Relaxed surfaces of Hf5B8TlBi (P3m1)

Miller indices refer to the conventional cell with roughly a = 3.2 Å, c = 22.1 Å. A slab's termination, or an adsorbate's site, needn't be the most stable one. Unless it was free, the lattice is the bulk crystal's, which may come from another functional.

A (0001) slab (8 B, 1 Bi, 5 Hf and 1 Tl atoms), relaxed in PBEsol with the first 9 atoms held:
15
Lattice="3.1626 0 0 -1.5813 2.7389 0 0 0 33.717" pbc="T T F"
Hf 0 0 13.442
B 1.581 0.913 15.155
B 0 1.826 15.155
Hf 0 0 16.868
B 1.581 0.913 18.584
B 0 1.826 18.583
Hf 0 0 20.298
B 1.581 0.913 22.02
B 0 1.826 22.017
Bi 0 1.826 7.516
Hf 0 0 10.058
B 1.581 0.913 11.717
B 0 1.826 11.725
Hf 0 0 23.666
Tl 0 1.826 26.246
